Relaxed structures: AgZnGaS3

Biaxial strain was applied to AgZnGaS3 in the (001) plane. Positive strain is tensile. Indices refer to the conventional cell of the ordered crystal (Cm). The atoms and the rest of the lattice relaxed, so that the only stress is the imposed one.

AgZnGaS3 (Cm), relaxed in PBEsol (Quantum ESPRESSO):
{"group": "Cm", "cell": {"a": 12.812, "b": 3.786, "c": 5.59, "beta": 115.72}, "sites": [["Ag", "2a", 0.0004, 0, 0.0017], ["Ga", "2a", 0.1638, 0.5, 0.6674], ["S", "2a", 0.1759, 0, 0.4345], ["S", "2a", 0.3212, 0.5, 0.0707], ["S", "2a", 0.4981, 0, 0.7074], ["Zn", "2a", 0.3329, 0, 0.319]]}

AgZnGaS3 (Cm), -2% biaxial strain in the (001) plane, relaxed in HSE06 (VASP):
{"group": "Cm", "cell": {"a": 12.73, "b": 3.745, "c": 5.784, "beta": 115.64}, "sites": [["Ag", "2a", 0.0033, 0, 0.0048], ["Ga", "2a", 0.1646, 0.5, 0.6697], ["S", "2a", 0.1769, 0, 0.4431], ["S", "2a", 0.3178, 0.5, 0.066], ["S", "2a", 0.4971, 0, 0.7], ["Zn", "2a", 0.3327, 0, 0.3171]]}

AgZnGaS3 (Cm), -2% biaxial strain in the (001) plane, relaxed in PBEsol (Quantum ESPRESSO):
{"group": "Cm", "cell": {"a": 12.556, "b": 3.71, "c": 5.698, "beta": 115.46}, "sites": [["Ag", "2a", 0.0037, 0, 0.0053], ["Ga", "2a", 0.1645, 0.5, 0.6693], ["S", "2a", 0.1752, 0, 0.4352], ["S", "2a", 0.3205, 0.5, 0.0686], ["S", "2a", 0.4955, 0, 0.7048], ["Zn", "2a", 0.3329, 0, 0.3174]]}

AgZnGaS3 (Cm), -2% biaxial strain in the (001) plane, relaxed in r2SCAN (VASP):
{"group": "Cm", "cell": {"a": 12.666, "b": 3.72, "c": 5.765, "beta": 115.54}, "sites": [["Ag", "2a", 0.4961, 0.5, 0.9924], ["Ga", "2a", 0.3356, 0, 0.3308], ["S", "2a", 0.004, 0.5, 0.3005], ["S", "2a", 0.1821, 0, 0.9333], ["S", "2a", 0.3228, 0.5, 0.5591], ["Zn", "2a", 0.167, 0.5, 0.6832]]}

AgZnGaS3 (Cm), -1% biaxial strain in the (001) plane, relaxed in HSE06 (VASP):
{"group": "Cm", "cell": {"a": 12.86, "b": 3.783, "c": 5.73, "beta": 115.76}, "sites": [["Ag", "2a", 0.4983, 0.5, 0.997], ["Ga", "2a", 0.3357, 0, 0.3312], ["S", "2a", 0.0016, 0.5, 0.299], ["S", "2a", 0.182, 0, 0.933], ["S", "2a", 0.3227, 0.5, 0.5571], ["Zn", "2a", 0.1673, 0.5, 0.6821]]}

AgZnGaS3 (Cm), -1% biaxial strain in the (001) plane, relaxed in PBEsol (Quantum ESPRESSO):
{"group": "Cm", "cell": {"a": 12.684, "b": 3.748, "c": 5.645, "beta": 115.6}, "sites": [["Ag", "2a", 0.498, 0.5, 0.9965], ["Ga", "2a", 0.3358, 0, 0.3317], ["S", "2a", 0.0032, 0.5, 0.2939], ["S", "2a", 0.1792, 0, 0.9303], ["S", "2a", 0.3244, 0.5, 0.5652], ["Zn", "2a", 0.1671, 0.5, 0.6818]]}

AgZnGaS3 (Cm), -1% biaxial strain in the (001) plane, relaxed in r2SCAN (VASP):
{"group": "Cm", "cell": {"a": 12.795, "b": 3.758, "c": 5.716, "beta": 115.72}, "sites": [["Ag", "2a", 0.4979, 0.5, 0.9946], ["Ga", "2a", 0.3357, 0, 0.3314], ["S", "2a", 0.0026, 0.5, 0.2996], ["S", "2a", 0.1816, 0, 0.9319], ["S", "2a", 0.3225, 0.5, 0.5592], ["Zn", "2a", 0.1673, 0.5, 0.6825]]}

AgZnGaS3 (Cm), +1% biaxial strain in the (001) plane, relaxed in HSE06 (VASP):
{"group": "Cm", "cell": {"a": 13.014, "b": 3.86, "c": 5.628, "beta": 115.03}, "sites": [["Ag", "2a", 0.4986, 0.5, 0.9982], ["Ga", "2a", 0.1638, 0.5, 0.6603], ["S", "2a", 0.0008, 0.5, 0.2987], ["S", "2a", 0.1778, 0, 0.9131], ["S", "2a", 0.3185, 0.5, 0.5679], ["Zn", "2a", 0.3327, 0, 0.3458]]}

AgZnGaS3 (Cm), +1% biaxial strain in the (001) plane, relaxed in PBEsol (Quantum ESPRESSO):
{"group": "Cm", "cell": {"a": 12.85, "b": 3.824, "c": 5.535, "beta": 115.0}, "sites": [["Ag", "2a", 0.4988, 0.5, 0.998], ["Ga", "2a", 0.1635, 0.5, 0.6605], ["S", "2a", 0.1762, 0, 0.9182], ["S", "2a", 0.3216, 0.5, 0.5714], ["S", "2a", 0.4994, 0, 0.2901], ["Zn", "2a", 0.3329, 0, 0.3458]]}

AgZnGaS3 (Cm), +1% biaxial strain in the (001) plane, relaxed in r2SCAN (VASP):
{"group": "Cm", "cell": {"a": 12.959, "b": 3.834, "c": 5.607, "beta": 115.11}, "sites": [["Ag", "2a", 0.4984, 0.5, 0.9959], ["Ga", "2a", 0.1638, 0.5, 0.6611], ["S", "2a", 0.0002, 0.5, 0.2977], ["S", "2a", 0.178, 0, 0.9163], ["S", "2a", 0.319, 0.5, 0.5675], ["Zn", "2a", 0.3329, 0, 0.3455]]}

AgZnGaS3 (Cm), +2% biaxial strain in the (001) plane, relaxed in HSE06 (VASP):
{"group": "Cm", "cell": {"a": 13.032, "b": 3.898, "c": 5.576, "beta": 114.09}, "sites": [["Ag", "2a", 0.4972, 0.5, 0.9976], ["Ga", "2a", 0.1636, 0.5, 0.6605], ["S", "2a", 0.002, 0.5, 0.3002], ["S", "2a", 0.178, 0, 0.9137], ["S", "2a", 0.3188, 0.5, 0.5672], ["Zn", "2a", 0.3328, 0, 0.3448]]}

AgZnGaS3 (Cm), +2% biaxial strain in the (001) plane, relaxed in PBEsol (Quantum ESPRESSO):
{"group": "Cm", "cell": {"a": 12.865, "b": 3.862, "c": 5.479, "beta": 114.03}, "sites": [["Ag", "2a", 0.4971, 0.5, 0.9968], ["Ga", "2a", 0.1633, 0.5, 0.6609], ["S", "2a", 0.0006, 0.5, 0.2913], ["S", "2a", 0.1764, 0, 0.9192], ["S", "2a", 0.3219, 0.5, 0.5709], ["Zn", "2a", 0.333, 0, 0.3449]]}

AgZnGaS3 (Cm), +2% biaxial strain in the (001) plane, relaxed in r2SCAN (VASP):
{"group": "Cm", "cell": {"a": 12.976, "b": 3.872, "c": 5.553, "beta": 114.16}, "sites": [["Ag", "2a", 0.4966, 0.5, 0.9945], ["Ga", "2a", 0.1636, 0.5, 0.6615], ["S", "2a", 0.0015, 0.5, 0.299], ["S", "2a", 0.1782, 0, 0.9173], ["S", "2a", 0.3192, 0.5, 0.5668], ["Zn", "2a", 0.3332, 0, 0.3449]]}

AgZnGaS3 (Cm), +2% biaxial strain in the (001) plane, other dimensions held, relaxed in HSE06 (VASP):
{"group": "Cm", "cell": {"a": 13.106, "b": 3.898, "c": 5.705, "beta": 115.0}, "sites": [["Ag", "2a", 0.4984, 0.5, 0.0005], ["Ga", "2a", 0.1639, 0.5, 0.6597], ["S", "2a", 0.0013, 0.5, 0.3007], ["S", "2a", 0.1779, 0, 0.911], ["S", "2a", 0.3182, 0.5, 0.5667], ["Zn", "2a", 0.3325, 0, 0.3454]]}

AgZnGaS3 (Cm), +2% biaxial strain in the (001) plane, other dimensions held, relaxed in PBEsol (Quantum ESPRESSO):
{"group": "Cm", "cell": {"a": 12.938, "b": 3.862, "c": 5.612, "beta": 114.96}, "sites": [["Ag", "2a", 0.4984, 0.5, 0.9996], ["Ga", "2a", 0.1636, 0.5, 0.6601], ["S", "2a", 0.1761, 0, 0.9166], ["S", "2a", 0.3216, 0.5, 0.5708], ["S", "2a", 0.4998, 0, 0.2914], ["Zn", "2a", 0.3327, 0, 0.3454]]}

AgZnGaS3 (Cm), +2% biaxial strain in the (001) plane, other dimensions held, relaxed in r2SCAN (VASP):
{"group": "Cm", "cell": {"a": 13.047, "b": 3.872, "c": 5.686, "beta": 115.08}, "sites": [["Ag", "2a", 0.4982, 0.5, 0.9979], ["Ga", "2a", 0.1639, 0.5, 0.6604], ["S", "2a", 0.0006, 0.5, 0.2993], ["S", "2a", 0.1781, 0, 0.9143], ["S", "2a", 0.3188, 0.5, 0.5666], ["Zn", "2a", 0.3327, 0, 0.3456]]}
